Relaxed structures from a DFT study of these cases:
- HfCl4 adsorbed on a full inhibitor layer of trimethoxy(propyl)silane (bound by Si(nPr)(OMe)3 + H* → SiC5H13O2* + CH4O; 2.0 per nm²) on amorphous TiO2 with 4.1 OH per nm²
- the reaction O-H* + HfCl4 → O-HfCl3* + HCl at a full inhibitor layer of trimethoxy(propyl)silane (bound by Si(nPr)(OMe)3 + H* → SiC5H13O2* + CH4O; 2.0 per nm²) on amorphous TiO2 with 4.1 OH per nm²
- the reaction HfCl4 → HfCl4* (between the inhibitors) at a full inhibitor layer of trimethoxy(propyl)silane (bound by Si(nPr)(OMe)3 + H* → SiC5H13O2* + CH4O; 2.0 per nm²) on amorphous TiO2 with 4.1 OH per nm²
- the reaction O-[C5H13O2Si]* + HfCl4 → O-HfCl3* + [C5H13O2Si]Cl* at a full inhibitor layer of trimethoxy(propyl)silane (bound by Si(nPr)(OMe)3 + H* → SiC5H13O2* + CH4O; 2.0 per nm²) on amorphous TiO2 with 4.1 OH per nm²
- HfCl4 adsorbed on a full inhibitor layer of trimethoxy(propyl)silane (bound by Si(nPr)(OMe)3 + H* → SiC5H13O2* + CH4O; 2.0 per nm²), less one molecule per cell, on amorphous TiO2 with 4.1 OH per nm²
- the reaction O-H* + HfCl4 → O-HfCl3* + HCl at a full inhibitor layer of trimethoxy(propyl)silane (bound by Si(nPr)(OMe)3 + H* → SiC5H13O2* + CH4O; 2.0 per nm²), less one molecule per cell, on amorphous TiO2 with 4.1 OH per nm²
- the reaction O-[C5H13O2Si]* + HfCl4 → O-HfCl3* + [C5H13O2Si]Cl* at a full inhibitor layer of trimethoxy(propyl)silane (bound by Si(nPr)(OMe)3 + H* → SiC5H13O2* + CH4O; 2.0 per nm²), less one molecule per cell, on amorphous TiO2 with 4.1 OH per nm²

They can include metastable forms and reference structures, such as a clean host or a free molecule. Learned potentials proposed many of the starting structures, and made any amorphous part.

A slab (C15H42O81Si3Ti36), relaxed in r2SCAN+rVV10 with the first 47 atoms held:
177
Lattice="13 0 0 -6.5 11.2583 0 0 0 30" pbc="T T F"
O 7.145 3.862 6
O -3.152 5.491 6.403
O 4.19 3.112 6.476
O 3.922 0.177 6.751
Ti 8.773 4.061 6.781
O -2.293 8.465 6.923
O 9.6 2.466 7.042
Ti 5.65 3.967 7.07
Ti -2.344 6.75 7.475
Ti 3.905 1.723 7.724
O 5.365 5.664 7.66
Ti -2.189 10.043 7.885
O -0.652 6.258 7.987
Ti 9.406 1.253 8.396
O 8.118 4.448 8.43
O 4.618 8.38 8.356
O 4.009 11.092 8.418
O 5.609 2.754 8.466
O 7.615 0.843 8.588
O 2.293 1.978 8.579
O -0.467 9.516 8.633
O -3.709 9.711 8.83
Ti 5.281 6.845 9.042
O 4.681 0.531 9.054
O -3.212 6.684 9.059
O 7.301 7.459 9.077
O 1.489 4.777 9.332
O 6.505 10.214 9.357
Ti 4.756 9.804 9.48
Ti 6.247 1.338 9.596
Ti 8.244 5.801 9.605
Ti 0.101 5.889 9.558
Ti -5.105 9.102 9.731
O 9.809 2.031 9.945
O 3.756 6.204 9.909
Ti 1.299 1.832 10.098
Ti 0.307 9.35 10.187
O 2.165 9.78 10.227
O -0.526 1.768 10.281
O 6.402 5.481 10.282
O 0.693 7.411 10.531
Ti 2.87 4.807 10.566
O -1.097 5.112 10.661
O 4.293 3.589 10.766
O 5.373 8.192 10.752
O -0.17 11.157 10.923
O 1.778 0.325 10.963
O 6.785 2.571 11.052
Ti 10.989 1.415 11.199
O 8.888 5.05 11.163
O 1.817 3.079 11.34
O -1.386 8.994 11.288
O 4.39 10.706 11.307
Ti 5.813 4.253 11.435
O -4.37 8.703 11.396
Ti -2.462 4.955 11.828
Ti 2.64 10.138 11.969
O 8.752 0.722 12.143
O 10.687 3.064 12.119
O 1.973 5.518 12.102
Ti 1.51 7.296 12.291
O 3.114 8.13 12.348
Ti -2.854 8.566 12.323
O 4.71 5.583 12.382
Ti 5.064 7.5 12.366
O 0.917 9.35 12.42
O -2.424 6.769 12.531
Ti -0.78 10.426 12.614
Ti 2.088 0.05 12.736
Ti 7.437 1.851 12.67
O -2.729 10.587 12.758
O 6.819 7.02 12.948
O 11.867 1.193 13.08
Ti 1.845 3.375 13.204
O 6.357 3.851 13.294
O -5.76 10.256 13.324
O 6.239 0.749 13.463
O 2.003 1.615 13.595
O 5.348 8.872 13.624
Ti -1.47 2.997 13.847
O -2.25 4.748 13.772
O 0.452 6.838 13.825
O 0.23 3.733 13.905
H 0.189 5.904 13.897
Ti 5.313 10.774 13.901
O -3.786 8.181 14.048
Ti 7.297 8.365 14.008
O -1.13 9.183 14.015
O 8.401 2.582 14.105
O 3.453 10.541 14.074
O 3.268 3.921 14.207
Ti 4.768 4.899 14.192
Ti -2.936 6.434 14.42
O 4.28 6.586 14.701
H 7.11 0.346 14.96
Ti 7.509 4.133 15.036
O 8.534 5.597 15.014
Ti -0.32 8.197 15.248
O 1.481 8.753 15.213
O 10.793 2.455 15.372
O -1.63 6.846 15.534
O 7.845 0.314 15.601
O 5.931 11.163 15.562
O 5.897 4.642 15.651
O 6.773 7.938 15.686
H -2.596 10.053 15.748
O -4.512 10.754 15.671
Ti 9.081 1.843 15.765
Ti 2.647 9.973 15.754
H 3.758 0.561 15.896
H 0.447 2.608 16.086
Ti 5.035 7.527 16.081
C -3.182 10.857 16.181
O 4.085 9.027 16.338
Si 0.756 0.212 16.495
H 2.079 2.23 16.548
O 8.176 3.167 16.519
O 9.905 0.397 16.791
H 10.874 0.384 16.757
C 1.031 2.024 16.802
O -0.599 9.048 16.853
H 5.901 0.644 17.269
H 4.778 2.969 17.331
H -3.166 10.764 17.272
H 3.612 4.3 17.434
H 7.775 5.8 17.63
O 4.91 6.635 17.64
H -5.065 8.916 17.693
O 1.784 9.685 17.803
H -1.368 2.969 17.889
C 4.218 3.604 18.022
O -5.898 10.808 17.971
Si 0.134 9.766 18.1
C 0.726 2.515 18.224
C 6.042 0.257 18.282
H 1.045 3.559 18.313
H 10.087 4.955 18.34
H 6.317 8.947 18.423
C 7.282 9.462 18.377
H 11.921 1.369 18.592
C -0.747 2.41 18.593
H 3.555 2.98 18.626
H 3.537 9 18.641
H 5.044 0.244 18.74
H 7.971 1.159 18.673
C 7.5 5.91 18.685
Si 5.663 5.814 18.845
H 1.32 1.944 18.944
H 6.613 2.23 18.925
O 5.105 4.283 18.89
C 2.723 9.671 18.908
H 7.8 6.927 18.965
C 6.953 1.203 19.077
H 3.109 10.678 19.061
H 8.007 3.89 19.231
H -2.075 8.411 19.323
C 9.785 5.087 19.383
H -5.285 9.464 19.38
C 8.282 4.903 19.532
O -0.05 8.889 19.466
H -0.929 2.809 19.592
H -2.913 6.093 19.687
H 2.219 9.308 19.802
H 10.343 4.372 19.989
H 3.216 6.724 20.096
C -1.328 8.714 20.064
O 5.287 6.525 20.271
C 6.976 0.903 20.57
H 7.997 5.006 20.585
H -1.659 9.635 20.552
C 3.984 6.435 20.823
H -1.245 7.928 20.814
H 0.821 11.145 20.778
H 5.976 1.005 20.997
H 7.633 1.596 21.099
H 3.776 5.416 21.163
H 3.927 7.112 21.675

A slab (C15Cl4H42HfO81Si3Ti36), relaxed in r2SCAN+rVV10 with the first 47 atoms held:
182
Lattice="13 0 0 -6.5 11.2583 0 0 0 30" pbc="T T F"
O 7.145 3.862 6
O -3.152 5.491 6.403
O 4.19 3.112 6.476
O 3.922 0.177 6.751
Ti 8.773 4.061 6.781
O -2.293 8.465 6.923
O 9.6 2.466 7.042
Ti 5.65 3.967 7.07
Ti -2.344 6.75 7.475
Ti 3.905 1.723 7.724
O 5.365 5.664 7.66
Ti -2.189 10.043 7.885
O -0.652 6.258 7.987
Ti 9.406 1.253 8.396
O 8.118 4.448 8.43
O 4.618 8.38 8.356
O 4.009 11.092 8.418
O 5.609 2.754 8.466
O 7.615 0.843 8.588
O 2.293 1.978 8.579
O -0.467 9.516 8.633
O -3.709 9.711 8.83
Ti 5.281 6.845 9.042
O 4.681 0.531 9.054
O -3.212 6.684 9.059
O 7.301 7.459 9.077
O 1.489 4.777 9.332
O 6.505 10.214 9.357
Ti 4.756 9.804 9.48
Ti 6.247 1.338 9.596
Ti 8.244 5.801 9.605
Ti 0.101 5.889 9.558
Ti -5.105 9.102 9.731
O 9.809 2.031 9.945
O 3.756 6.204 9.909
Ti 1.299 1.832 10.098
Ti 0.307 9.35 10.187
O 2.165 9.78 10.227
O -0.526 1.768 10.281
O 6.402 5.481 10.282
O 0.693 7.411 10.531
Ti 2.87 4.807 10.566
O -1.097 5.112 10.661
O 4.293 3.589 10.766
O 5.373 8.192 10.752
O -0.17 11.157 10.923
O 1.778 0.325 10.963
O 6.784 2.571 11.055
Ti 10.99 1.435 11.211
O 8.914 5.065 11.163
O -1.387 8.979 11.289
O 4.392 10.721 11.298
O 1.814 3.071 11.352
Ti 5.806 4.253 11.437
O -4.363 8.724 11.401
Ti -2.445 4.97 11.856
Ti 2.656 10.139 11.958
O 8.757 0.719 12.143
O 1.98 5.535 12.09
O 10.685 3.081 12.151
Ti 1.524 7.295 12.257
O 3.12 8.146 12.335
Ti -2.852 8.561 12.339
O 4.698 5.591 12.366
Ti 5.065 7.513 12.369
O 0.922 9.341 12.404
O -2.435 6.765 12.584
Ti -0.759 10.395 12.63
Ti 2.109 0.018 12.725
Ti 7.428 1.829 12.666
O -2.711 10.558 12.792
O 6.81 7.021 12.942
O 11.893 1.204 13.08
Ti 1.848 3.304 13.228
O 6.299 3.834 13.3
O -5.724 10.251 13.372
O 6.247 0.719 13.475
O 2.037 1.556 13.629
O 5.361 8.893 13.604
O 0.388 6.807 13.747
O -2.19 4.781 13.827
Ti -1.465 3.008 13.879
O 0.254 3.698 13.941
Ti 5.362 10.789 13.903
H 0.328 5.858 13.962
Ti 7.286 8.339 14.039
O -1.087 9.115 14.007
O 8.373 2.589 14.087
O -3.795 8.173 14.062
O 3.479 10.571 14.079
O 3.245 3.911 14.21
Ti 4.716 4.927 14.174
Ti -2.96 6.431 14.472
O 4.215 6.619 14.661
O 8.46 5.61 14.845
H 7.11 0.348 14.991
Ti 7.434 4.152 14.995
O 1.471 8.916 15.137
Ti -0.15 8.133 15.174
O 10.759 2.445 15.369
O 7.834 0.342 15.645
O 5.853 4.737 15.625
O 5.907 11.127 15.578
O -1.739 7.004 15.692
O 6.727 7.879 15.69
Ti 2.737 10.051 15.748
Ti 9.029 1.888 15.769
O -4.58 10.642 15.844
H 3.664 0.505 15.869
H -2.646 9.991 15.878
Ti 4.996 7.454 16.102
H 0.29 2.495 16.28
O 4.071 8.992 16.331
C -3.231 10.822 16.268
O 8.065 3.187 16.478
Si 0.671 0.11 16.624
H 1.948 2.17 16.684
O 9.89 0.432 16.806
H 10.857 0.488 16.823
Cl 0.88 6.242 16.758
O -0.569 8.832 16.94
C 0.918 1.919 16.967
H 4.405 2.932 17.015
H 5.765 0.447 17.409
H 3.283 4.255 17.383
H -3.152 10.823 17.358
Cl -2.769 5.024 17.459
O 4.833 6.566 17.644
C 3.948 3.505 17.827
O 1.823 9.654 17.787
Hf -1.327 6.879 17.869
H 7.299 8.665 17.909
H -1.483 2.752 18.099
Si 0.194 9.652 18.125
O -6.144 10.696 18.06
C 6.061 0.105 18.409
C 0.625 2.377 18.406
H 3.348 2.832 18.445
H 8 1.06 18.502
H 0.904 3.432 18.498
H 5.662 9.07 18.49
C 6.715 9.359 18.513
O 4.965 4.081 18.619
H 7.599 5.528 18.645
Cl -3.088 8.221 18.747
H 3.323 8.552 18.695
H 11.872 1.172 18.837
H 6.655 2.13 18.831
C -0.837 2.224 18.803
C 2.777 9.477 18.865
H 3.452 10.331 18.864
H 5.132 0.059 18.991
C 7.039 1.124 19.019
Si 5.212 5.656 18.966
H 1.254 1.819 19.107
H 2.376 6.354 19.24
O -0.072 8.532 19.311
C 6.966 5.819 19.493
H 7.069 9.314 19.543
H 7.213 6.864 19.706
H -1.021 2.655 19.788
Cl -0.604 5.646 19.788
H 2.258 9.417 19.821
H 9.37 4.529 20.217
H 2.591 4.896 20.227
C 2.833 5.961 20.153
O 4.24 6.172 20.175
C 7.259 0.943 20.514
H 6.966 3.922 20.53
C 7.301 4.948 20.715
C -0.338 8.765 20.702
H -0.909 9.685 20.829
H 1.183 11.222 20.753
H 7.949 1.696 20.897
C 8.789 4.948 21.041
H 2.394 6.472 21.011
H 6.32 1.04 21.065
H -0.909 7.92 21.073
H 9.154 5.965 21.204
H 0.604 8.832 21.248
H 6.727 5.304 21.576
H 9.002 4.366 21.941

A slab (C15Cl3H41HfO81Si3Ti36), relaxed in r2SCAN+rVV10 with the first 47 atoms held:
180
Lattice="13 0 0 -6.5 11.2583 0 0 0 30" pbc="T T F"
O 7.145 3.862 6
O -3.152 5.491 6.403
O 4.19 3.112 6.476
O 3.922 0.177 6.751
Ti 8.773 4.061 6.781
O -2.293 8.465 6.923
O 9.6 2.466 7.042
Ti 5.65 3.967 7.07
Ti -2.344 6.75 7.475
Ti 3.905 1.723 7.724
O 5.365 5.664 7.66
Ti -2.189 10.043 7.885
O -0.652 6.258 7.987
Ti 9.406 1.253 8.396
O 8.118 4.448 8.43
O 4.618 8.38 8.356
O 4.009 11.092 8.418
O 5.609 2.754 8.466
O 7.615 0.843 8.588
O 2.293 1.978 8.579
O -0.467 9.516 8.633
O -3.709 9.711 8.83
Ti 5.281 6.845 9.042
O 4.681 0.531 9.054
O -3.212 6.684 9.059
O 7.301 7.459 9.077
O 1.489 4.777 9.332
O 6.505 10.214 9.357
Ti 4.756 9.804 9.48
Ti 6.247 1.338 9.596
Ti 8.244 5.801 9.605
Ti 0.101 5.889 9.558
Ti -5.105 9.102 9.731
O 9.809 2.031 9.945
O 3.756 6.204 9.909
Ti 1.299 1.832 10.098
Ti 0.307 9.35 10.187
O 2.165 9.78 10.227
O -0.526 1.768 10.281
O 6.402 5.481 10.282
O 0.693 7.411 10.531
Ti 2.87 4.807 10.566
O -1.097 5.112 10.661
O 4.293 3.589 10.766
O 5.373 8.192 10.752
O -0.17 11.157 10.923
O 1.778 0.325 10.963
O 6.781 2.566 11.081
Ti 10.991 1.43 11.205
O 8.907 5.041 11.154
O 1.799 3.079 11.337
O -1.391 8.981 11.274
O 4.387 10.73 11.275
Ti 5.807 4.258 11.44
O -4.39 8.765 11.425
Ti -2.446 4.955 11.837
Ti 2.671 10.099 11.943
O 2.014 5.469 12.117
O 8.784 0.714 12.171
O 10.688 3.072 12.159
Ti 1.508 7.26 12.299
Ti -2.846 8.6 12.318
O 4.72 5.626 12.364
Ti 5.068 7.557 12.387
O 3.134 8.182 12.391
O 0.925 9.378 12.387
O -2.483 6.776 12.527
Ti -0.732 10.409 12.634
Ti 2.161 0.103 12.732
Ti 7.47 1.818 12.676
O -2.684 10.592 12.77
O 6.81 7.053 12.994
O 11.916 1.215 13.082
Ti 1.865 3.442 13.206
O 6.319 3.896 13.325
O 6.288 0.715 13.494
O 5.444 9.013 13.544
O 2.19 1.672 13.563
O -5.569 10.359 13.615
O 0.455 6.93 13.691
O -2.195 4.79 13.802
Ti -1.456 3.017 13.891
O 0.267 3.597 13.983
O -1.119 9.107 13.992
Ti 5.427 10.868 13.98
O 8.359 2.593 14.143
O -3.776 8.194 14.072
Ti 7.303 8.393 14.06
O 3.264 4.016 14.245
Ti 4.753 4.986 14.173
O 3.531 10.658 14.169
Ti -2.972 6.451 14.39
O 4.3 6.711 14.644
O 8.514 5.639 14.916
H 7.137 0.381 15.04
Ti 7.452 4.183 15.012
Ti -0.039 8.102 15.018
O 1.483 9.02 15.13
O 10.761 2.491 15.411
O 12.407 0.04 15.638
H -3.009 10.262 15.618
O 7.829 0.394 15.729
O 5.891 4.781 15.652
O -1.761 6.881 15.716
O 6.738 7.966 15.723
H 3.045 0.717 15.834
Ti 9.053 1.935 15.826
Ti 2.764 10.129 15.768
Ti 5.011 7.525 16.122
C -3.438 10.99 16.311
H 1.225 2.38 16.423
O 4.09 9.052 16.363
O 8.134 3.276 16.533
O -4.737 10.553 16.68
Cl 0.965 6.312 16.79
Si 0.416 0.161 16.937
O 9.827 0.469 16.937
H 4.107 3.077 16.945
O -0.577 8.867 16.884
H 10.772 0.445 17.142
H -2.805 11.033 17.2
C 0.691 1.955 17.284
H -0.282 2.463 17.285
Hf -1.308 6.985 17.645
H 5.882 0.372 17.73
H 5.728 3.192 17.661
O 4.791 6.613 17.655
C 4.661 3.112 17.888
O 1.825 9.53 17.852
Si 0.212 9.505 18.145
H 6.945 8.813 18.159
O 6.081 10.713 18.154
H 4.483 2.183 18.433
H 7.22 4.949 18.523
Cl -3.286 7.97 18.514
H 2.375 1.696 18.622
C 1.446 2.276 18.583
H 1.753 3.325 18.561
O 4.201 4.187 18.685
C -0.385 11.157 18.694
Cl -1.508 4.924 18.79
H 3.29 8.383 18.756
C 6.464 9.522 18.836
Si 4.937 5.62 18.942
C 2.782 9.331 18.918
H 3.494 10.154 18.893
H 8.093 0.724 18.993
O -0.156 8.192 19.171
H -1.342 11.075 19.222
H 6.792 1.833 19.338
H 5.572 9.066 19.266
C 6.72 5.42 19.381
C 7.104 0.792 19.457
H 7.194 6.403 19.479
H 2.115 6.401 19.609
H 7.166 9.757 19.641
H -0.298 2.566 19.835
C 0.643 2.013 19.852
H 2.278 9.315 19.887
H 0.4 0.956 19.968
H 8.809 3.649 20.018
O 4.115 6.28 20.196
C 2.737 6.037 20.435
H 6.373 3.662 20.598
C 6.959 4.588 20.646
H 2.542 4.968 20.56
C -0.409 8.183 20.589
H 1.203 2.332 20.734
C 8.43 4.25 20.849
H -0.783 7.195 20.848
H -1.157 8.937 20.836
C 7.193 0.476 20.942
H 9.036 5.159 20.883
H 0.52 8.374 21.124
H 1.055 10.719 21.126
H 6.215 0.568 21.422
H 7.878 1.161 21.445
H 2.459 6.559 21.353
H 6.575 5.134 21.513
H 8.596 3.696 21.776

A slab (C15H42O81Si3Ti36), relaxed in r2SCAN+rVV10 with the first 47 atoms held:
177
Lattice="13 0 0 -6.5 11.2583 0 0 0 30" pbc="T T F"
O 7.145 3.862 6
O -3.152 5.491 6.403
O 4.19 3.112 6.476
O 3.922 0.177 6.751
Ti 8.773 4.061 6.781
O -2.293 8.465 6.923
O 9.6 2.466 7.042
Ti 5.65 3.967 7.07
Ti -2.344 6.75 7.475
Ti 3.905 1.723 7.724
O 5.365 5.664 7.66
Ti -2.189 10.043 7.885
O -0.652 6.258 7.987
Ti 9.406 1.253 8.396
O 8.118 4.448 8.43
O 4.618 8.38 8.356
O 4.009 11.092 8.418
O 5.609 2.754 8.466
O 7.615 0.843 8.588
O 2.293 1.978 8.579
O -0.467 9.516 8.633
O -3.709 9.711 8.83
Ti 5.281 6.845 9.042
O 4.681 0.531 9.054
O -3.212 6.684 9.059
O 7.301 7.459 9.077
O 1.489 4.777 9.332
O 6.505 10.214 9.357
Ti 4.756 9.804 9.48
Ti 6.247 1.338 9.596
Ti 8.244 5.801 9.605
Ti 0.101 5.889 9.558
Ti -5.105 9.102 9.731
O 9.809 2.031 9.945
O 3.756 6.204 9.909
Ti 1.299 1.832 10.098
Ti 0.307 9.35 10.187
O 2.165 9.78 10.227
O -0.526 1.768 10.281
O 6.402 5.481 10.282
O 0.693 7.411 10.531
Ti 2.87 4.807 10.566
O -1.097 5.112 10.661
O 4.293 3.589 10.766
O 5.373 8.192 10.752
O -0.17 11.157 10.923
O 1.778 0.325 10.963
O 6.781 2.573 11.061
Ti 10.991 1.415 11.201
O 8.902 5.035 11.153
O 1.806 3.084 11.34
O -1.387 8.982 11.263
O 4.377 10.714 11.277
Ti 5.806 4.265 11.449
O -4.384 8.759 11.428
Ti -2.452 4.938 11.834
Ti 2.657 10.13 11.959
O 10.703 3.045 12.145
O 1.97 5.526 12.099
O 8.762 0.709 12.162
Ti 1.514 7.299 12.294
Ti -2.831 8.567 12.325
O 4.706 5.608 12.39
Ti 5.082 7.526 12.373
O 3.123 8.145 12.376
O 0.919 9.354 12.417
O -2.443 6.756 12.52
Ti -0.758 10.434 12.604
Ti 2.14 0.061 12.724
Ti 7.451 1.852 12.673
O -2.693 10.602 12.731
O 6.814 7.016 12.963
O 11.905 1.165 13.098
Ti 1.882 3.378 13.21
O 6.356 3.88 13.302
O 6.245 0.749 13.457
O 5.439 8.976 13.527
O 2.171 1.628 13.577
O -5.566 10.321 13.624
O -2.189 4.747 13.78
O 0.459 6.862 13.826
Ti -1.444 2.977 13.877
H 0.196 5.931 13.917
O -1.175 9.138 13.947
O 0.273 3.657 13.957
Ti 7.329 8.371 14.011
Ti 5.34 10.811 14.018
O 8.397 2.583 14.106
O -3.768 8.166 14.058
O 3.268 4.005 14.205
Ti 4.79 4.947 14.214
O 3.487 10.563 14.162
Ti -2.916 6.421 14.422
O 4.358 6.647 14.752
H 7.118 0.348 14.916
Ti 7.511 4.132 15.039
O 8.55 5.592 15.003
Ti -0.361 8.243 15.242
O 1.442 8.794 15.245
O 10.802 2.427 15.389
O -1.621 6.854 15.549
O 7.827 0.321 15.584
O 5.906 4.63 15.671
O 6.784 8.01 15.695
O 5.912 11.193 15.672
H 1.906 1.608 15.823
Ti 9.08 1.831 15.789
Ti 2.627 9.996 15.812
H -3.76 10.461 16.083
Ti 5.078 7.57 16.17
O 4.055 9.027 16.413
H 4.015 2.482 16.529
O 8.191 3.17 16.521
H 0.739 2.661 16.562
C 1.359 1.779 16.757
H -4.009 8.86 16.796
O -0.734 9.176 16.78
O 9.751 0.416 16.913
Si 0.298 0.285 16.997
C -4.017 9.93 17.007
H 3.163 3.921 17.072
H 10.641 0.439 17.333
H 5.882 0.753 17.254
C 3.524 2.94 17.392
O -5.298 10.292 17.511
O 5.078 6.718 17.758
O 1.646 9.652 17.834
H -3.252 10.153 17.752
C 2.378 2.061 17.875
H 7.744 5.112 17.858
H 7.982 6.837 17.95
O 12.119 0.462 18.138
Si -0.006 9.828 18.068
H 4.281 3.099 18.162
C 5.981 0.342 18.263
H 2.786 1.118 18.253
C 7.71 5.959 18.552
H 4.968 0.356 18.688
H 7.924 1.165 18.728
H 1.878 2.533 18.727
H 3.156 8.575 18.748
C 2.543 9.452 18.95
H 6.601 2.284 18.967
H -2.158 8.093 18.967
H 3.179 10.332 19.049
C 6.898 1.24 19.106
Si 5.95 6.221 19.058
H 5.576 9.13 19.145
H -3.256 5.814 19.246
O -0.299 8.923 19.399
C 12.361 0.909 19.467
H -0.476 1.989 19.486
H 3.248 5.163 19.513
H 8.692 3.579 19.617
O 5.303 4.863 19.687
C 8.737 5.739 19.67
C -1.616 8.564 19.792
H 7.187 8.855 19.824
H 0.231 0.403 19.893
H 1.969 9.291 19.86
C 6.115 8.721 20.007
H 11.484 0.673 20.07
H -2.178 9.44 20.136
C 3.997 4.848 20.247
O 5.791 7.359 20.229
C 8.586 4.383 20.35
H 8.655 6.537 20.417
C 6.869 0.903 20.591
H 3.774 3.825 20.555
H -1.543 7.853 20.614
H 7.6 4.276 20.806
H 0.672 11.129 20.782
H 5.836 9.286 20.898
H 5.86 1.024 20.995
H 9.341 4.24 21.126
H 3.94 5.506 21.118
H 7.531 1.561 21.156

A slab (C15H42O81Si3Ti36), relaxed in r2SCAN+rVV10 with the first 47 atoms held:
177
Lattice="13 0 0 -6.5 11.2583 0 0 0 30" pbc="T T F"
O 7.145 3.862 6
O -3.152 5.491 6.403
O 4.19 3.112 6.476
O 3.922 0.177 6.751
Ti 8.773 4.061 6.781
O -2.293 8.465 6.923
O 9.6 2.466 7.042
Ti 5.65 3.967 7.07
Ti -2.344 6.75 7.475
Ti 3.905 1.723 7.724
O 5.365 5.664 7.66
Ti -2.189 10.043 7.885
O -0.652 6.258 7.987
Ti 9.406 1.253 8.396
O 8.118 4.448 8.43
O 4.618 8.38 8.356
O 4.009 11.092 8.418
O 5.609 2.754 8.466
O 7.615 0.843 8.588
O 2.293 1.978 8.579
O -0.467 9.516 8.633
O -3.709 9.711 8.83
Ti 5.281 6.845 9.042
O 4.681 0.531 9.054
O -3.212 6.684 9.059
O 7.301 7.459 9.077
O 1.489 4.777 9.332
O 6.505 10.214 9.357
Ti 4.756 9.804 9.48
Ti 6.247 1.338 9.596
Ti 8.244 5.801 9.605
Ti 0.101 5.889 9.558
Ti -5.105 9.102 9.731
O 9.809 2.031 9.945
O 3.756 6.204 9.909
Ti 1.299 1.832 10.098
Ti 0.307 9.35 10.187
O 2.165 9.78 10.227
O -0.526 1.768 10.281
O 6.402 5.481 10.282
O 0.693 7.411 10.531
Ti 2.87 4.807 10.566
O -1.097 5.112 10.661
O 4.293 3.589 10.766
O 5.373 8.192 10.752
O -0.17 11.157 10.923
O 1.778 0.325 10.963
O 6.782 2.574 11.059
Ti 10.991 1.416 11.201
O 8.901 5.036 11.154
O 1.806 3.085 11.339
O -1.388 8.984 11.266
O 4.378 10.715 11.277
Ti 5.805 4.265 11.447
O -4.383 8.759 11.427
Ti -2.452 4.941 11.834
Ti 2.659 10.131 11.96
O 10.702 3.047 12.145
O 1.971 5.526 12.1
O 8.762 0.711 12.16
Ti 1.516 7.3 12.294
Ti -2.834 8.569 12.327
O 4.704 5.608 12.383
Ti 5.083 7.526 12.375
O 3.125 8.146 12.374
O 0.92 9.354 12.418
O -2.444 6.759 12.521
Ti -0.758 10.434 12.605
Ti 2.138 0.059 12.726
Ti 7.452 1.853 12.669
O -2.694 10.602 12.731
O 6.812 7.012 12.972
O 11.907 1.168 13.096
Ti 1.88 3.379 13.208
O 6.35 3.881 13.302
O 6.245 0.751 13.456
O 5.442 8.975 13.531
O 2.164 1.628 13.574
O -5.566 10.317 13.627
O -2.188 4.749 13.779
O 0.459 6.862 13.825
Ti -1.446 2.98 13.875
H 0.197 5.93 13.914
O 0.272 3.66 13.954
Ti 7.323 8.364 14.028
O -1.171 9.144 13.954
Ti 5.345 10.813 14.014
O 8.397 2.592 14.098
O -3.771 8.166 14.061
O 3.267 4.003 14.205
Ti 4.786 4.951 14.206
O 3.489 10.563 14.15
Ti -2.914 6.423 14.424
O 4.347 6.656 14.729
H 7.113 0.348 14.908
Ti 7.507 4.139 15.038
O 8.556 5.592 15.012
Ti -0.355 8.242 15.242
O 1.448 8.792 15.24
O 10.796 2.435 15.388
O -1.618 6.855 15.55
O 7.826 0.319 15.574
O 5.903 4.652 15.666
O 6.777 7.993 15.709
O 5.915 11.21 15.663
H 1.931 1.649 15.834
Ti 9.073 1.833 15.779
Ti 2.633 9.998 15.799
Ti 5.06 7.555 16.163
H -3.661 10.615 16.208
O 4.065 9.031 16.397
H 0.732 2.705 16.52
O 8.172 3.163 16.514
H 4.034 2.54 16.634
C 1.35 1.829 16.746
H -4.021 8.951 16.707
O -0.717 9.166 16.79
O 9.751 0.42 16.899
Si 0.296 0.331 16.985
C -3.999 9.989 17.041
H 3.125 3.977 17.08
H 10.646 0.457 17.31
H 5.911 0.739 17.294
C 3.485 3.014 17.452
O -5.29 10.354 17.515
O 4.967 6.681 17.735
O 1.672 9.654 17.826
C 2.327 2.13 17.897
H -3.277 10.084 17.854
O 12.108 0.51 18.116
Si 0.021 9.806 18.077
H 7.107 4.534 18.19
H 7.87 6.095 18.231
C 6.01 0.318 18.3
H 2.729 1.194 18.3
H 4.184 3.212 18.265
H 5 0.338 18.73
H 1.792 2.607 18.725
H 3.187 8.591 18.745
H 7.972 1.088 18.778
C 7.272 5.401 18.838
C 2.583 9.477 18.933
H 6.682 2.248 18.988
H -2.085 8.011 18.954
H 5.731 9.15 18.97
H 3.23 10.352 18.996
C 6.946 1.197 19.144
H 9.175 3.378 19.143
H 10.007 4.929 19.133
Si 5.621 6.164 19.147
H 2.728 5.515 19.238
C 12.312 1.028 19.426
H -0.63 2.119 19.401
H 7.311 8.513 19.449
O -0.246 8.879 19.399
C 9.366 4.278 19.734
C -1.548 8.467 19.791
C 6.279 8.664 19.784
H 0.227 0.623 19.865
O 4.66 5.059 19.858
H 2.023 9.35 19.857
H 11.463 0.732 20.044
C 8.055 4.975 20.083
C 3.296 5.313 20.152
O 5.664 7.446 20.17
H -2.13 9.313 20.174
C 6.886 0.881 20.633
H 9.92 3.99 20.631
H 2.882 4.425 20.632
H -1.444 7.729 20.587
H 6.288 9.331 20.648
H 7.435 4.305 20.689
H 8.255 5.849 20.712
H 3.192 6.164 20.832
H 0.631 11.093 20.835
H 5.883 1.063 21.026
H 7.581 1.506 21.198
